Relaxed structures: CuHg2AlS4

In CuHg2AlS4, a fraction x of the S atoms was replaced by Se. Every composition used one cell of 8 atoms with 4 of these sites, and the atoms and the lattice relaxed.

CuHg2AlS4 (I-42m), relaxed in TM (VASP):
{"group": "I-42m", "cell": {"a": 5.502, "c": 11.457}, "sites": [["Al", "2b", 0, 0, 0.5], ["Cu", "2a", 0, 0, 0], ["Hg", "4d", 0, 0.5, 0.25], ["S", "8i", 0.2468, 0.2468, 0.605]]}

CuHg2AlS4 (I-42m), relaxed in HISS (our DFT code):
{"group": "I-42m", "cell": {"a": 5.58, "c": 11.184}, "sites": [["Al", "2b", 0, 0, 0.5], ["Cu", "2a", 0, 0, 0], ["Hg", "4d", 0, 0.5, 0.25], ["S", "8i", 0.2421, 0.2421, 0.6084]]}

CuHg2AlS4 (I-42m), relaxed in PBEsol+D3(BJ) (SIESTA):
{"group": "I-42m", "cell": {"a": 5.481, "c": 11.25}, "sites": [["Al", "2b", 0, 0, 0.5], ["Cu", "2a", 0, 0, 0], ["Hg", "4d", 0, 0.5, 0.25], ["S", "8i", 0.2498, 0.2498, 0.6066]]}

CuHg2AlSeS3 (Cm), relaxed in PBEsol (our DFT code):
{"group": "Cm", "cell": {"a": 7.924, "b": 7.83, "c": 6.956, "beta": 124.56}, "sites": [["Al", "2a", 0.4899, 0, 0.9972], ["Cu", "2a", 0.0105, 0, 0.9883], ["Hg", "4b", 0.001, 0.2549, 0.5081], ["S", "2a", 0.3573, 0, 0.214], ["S", "4b", 0.3907, 0.2486, 0.7865], ["Se", "2a", 0.3587, 0.5, 0.2113]]}

CuHg2AlSeS3 (Cm), relaxed in HSE06 (VASP):
{"group": "Cm", "cell": {"a": 8.064, "b": 7.995, "c": 6.982, "beta": 125.05}, "sites": [["Al", "2a", 0.4897, 0, 0.9962], ["Cu", "2a", 0.0105, 0, 0.9904], ["Hg", "4b", 0.0009, 0.2542, 0.5072], ["S", "2a", 0.3649, 0, 0.2164], ["S", "4b", 0.3897, 0.2419, 0.7845], ["Se", "2a", 0.3536, 0.5, 0.2136]]}

CuHg2AlSe2S2 (Fmm2), relaxed in PBEsol (our DFT code):
{"group": "Fmm2", "cell": {"a": 7.899, "b": 8.055, "c": 11.59}, "sites": [["Al", "4a", 0, 0, 0.5031], ["Cu", "4a", 0, 0, 0.0113], ["Hg", "8b", 0.25, 0.25, 0.2423], ["S", "8d", 0.2475, 0, 0.6074], ["Se", "8c", 0, 0.2465, 0.8931]]}

CuHg2AlSe2S2 (Fmm2), relaxed in TM (VASP):
{"group": "Fmm2", "cell": {"a": 7.911, "b": 8.056, "c": 11.676}, "sites": [["Al", "4a", 0, 0, 0.5017], ["Cu", "4a", 0, 0, 0.0134], ["Hg", "8b", 0.25, 0.25, 0.2425], ["S", "8d", 0.2436, 0, 0.606], ["Se", "8c", 0, 0.2474, 0.8939]]}

CuHg2AlSe2S2 (Fmm2), relaxed in HISS (our DFT code):
{"group": "Fmm2", "cell": {"a": 8.038, "b": 8.134, "c": 11.439}, "sites": [["Al", "4a", 0, 0, 0.5041], ["Cu", "4a", 0, 0, 0.0097], ["Hg", "8b", 0.25, 0.25, 0.2431], ["S", "8d", 0.2401, 0, 0.6092], ["Se", "8c", 0, 0.2469, 0.3908]]}

CuHg2AlSe2S2 (Fmm2), relaxed in HSE06 (VASP):
{"group": "Fmm2", "cell": {"a": 8.055, "b": 8.165, "c": 11.545}, "sites": [["Al", "4a", 0, 0, 0.504], ["Cu", "4a", 0, 0, 0.0096], ["Hg", "8b", 0.25, 0.25, 0.2431], ["S", "8d", 0.2411, 0, 0.6082], ["Se", "8c", 0, 0.2475, 0.3919]]}

CuHg2AlSe2S2 (Fmm2), relaxed in PBEsol+D3(BJ) (SIESTA):
{"group": "Fmm2", "cell": {"a": 7.867, "b": 8.053, "c": 11.496}, "sites": [["Al", "4a", 0, 0, 0.501], ["Cu", "4a", 0, 0, 0.016], ["Hg", "8b", 0.25, 0.25, 0.2408], ["S", "8d", 0.2459, 0, 0.6081], ["Se", "8c", 0, 0.2453, 0.8926]]}

CuHg2AlSe3S (Cm), relaxed in PBEsol (our DFT code):
{"group": "Cm", "cell": {"a": 8.051, "b": 8.115, "c": 7.091, "beta": 124.34}, "sites": [["Al", "2a", 0.493, 0, 0.0035], ["Cu", "2a", 0.022, 0, 0.0107], ["Hg", "4b", 0.4934, 0.245, 0.4926], ["S", "2a", 0.3607, 0, 0.2169], ["Se", "2a", 0.3579, 0.5, 0.2133], ["Se", "4b", 0.3898, 0.2526, 0.7852]]}

CuHg2AlSe3S (Cm), relaxed in HSE06 (VASP):
{"group": "Cm", "cell": {"a": 8.198, "b": 8.235, "c": 7.117, "beta": 124.86}, "sites": [["Al", "2a", 0.4938, 0, 0.0045], ["Cu", "2a", 0.0217, 0, 0.0091], ["Hg", "4b", 0.4936, 0.2462, 0.4935], ["S", "2a", 0.3681, 0, 0.2189], ["Se", "2a", 0.3525, 0.5, 0.2144], ["Se", "4b", 0.3884, 0.2467, 0.7831]]}

CuHg2AlSe4 (I-42m), relaxed in TM (VASP):
{"group": "I-42m", "cell": {"a": 5.787, "c": 11.916}, "sites": [["Al", "2b", 0, 0, 0.5], ["Cu", "2a", 0, 0, 0], ["Hg", "4d", 0, 0.5, 0.25], ["Se", "8i", 0.2493, 0.2493, 0.607]]}

CuHg2AlSe4 (I-42m), relaxed in HISS (our DFT code):
{"group": "I-42m", "cell": {"a": 5.857, "c": 11.699}, "sites": [["Al", "2b", 0, 0, 0.5], ["Cu", "2a", 0, 0, 0], ["Hg", "4d", 0, 0.5, 0.25], ["Se", "8i", 0.2449, 0.2449, 0.6099]]}

CuHg2AlSe4 (I-42m), relaxed in PBEsol+D3(BJ) (SIESTA):
{"group": "I-42m", "cell": {"a": 5.777, "c": 11.784}, "sites": [["Al", "2b", 0, 0, 0.5], ["Cu", "2a", 0, 0, 0], ["Hg", "4d", 0, 0.5, 0.25], ["Se", "8i", 0.2492, 0.2492, 0.1088]]}
